Relaxed point defects in Ca7Sn3O2 (Cmmm)

Each is one defect in a periodic cell, named by the atoms that it adds and removes. Nearby atoms may have rearranged, and its site needn't be the most stable one. Unless it was free, the lattice is the bulk crystal's, which may come from another functional.

One Ca vacancy (Ca27O8Sn12), relaxed in r2SCAN:
47
Lattice="-9.6705 0 0 4.8353 0 9.5079 7.2529 12.2619 0" pbc="T T T"
O 2.412 9.853 0.034
Ca -4.837 0.058 0.111
Ca -7.349 2.487 0.094
O -4.84 2.501 0.091
Ca -2.324 2.49 0.094
O -2.416 9.857 0.062
Ca -0.002 0.175 0.245
Ca -4.836 2.545 2.377
Sn -2.536 5.311 2.377
Sn 2.528 5.326 2.377
Sn -0.009 7.109 2.377
Sn 4.837 7.244 2.377
Ca -2.425 9.778 2.377
Ca 2.421 9.779 2.377
Sn 0.061 12.223 2.377
Sn 4.77 12.225 2.377
Ca -0.002 0.175 4.509
Ca -4.837 0.058 4.643
O -4.84 2.501 4.663
Ca -2.324 2.49 4.659
Ca 2.321 2.487 4.66
O 2.412 9.853 4.72
O 7.254 9.857 4.692
Ca -0.006 9.915 4.779
Ca 4.837 9.912 4.783
O -0.001 2.491 4.88
Ca 0.001 4.86 4.99
Ca 4.83 4.925 5.041
Ca -2.405 7.424 5.067
Ca 2.402 7.437 5.077
Sn -2.42 0.06 7.13
Sn 2.416 0.06 7.131
Ca 4.833 2.295 7.08
Sn -2.42 4.6 7.129
Sn 2.415 4.6 7.133
Sn -0.002 7.758 7.135
Sn 4.833 7.758 7.126
Ca 7.251 10.098 7.1
Ca -0.002 2.295 7.181
Ca 2.416 10.098 7.162
Ca -0.005 4.925 9.221
Ca 2.43 7.424 9.195
Ca 7.237 7.437 9.184
Ca 4.836 4.86 9.272
O 4.834 2.491 9.382
Ca 4.829 9.915 9.483
Ca 9.673 9.912 9.479
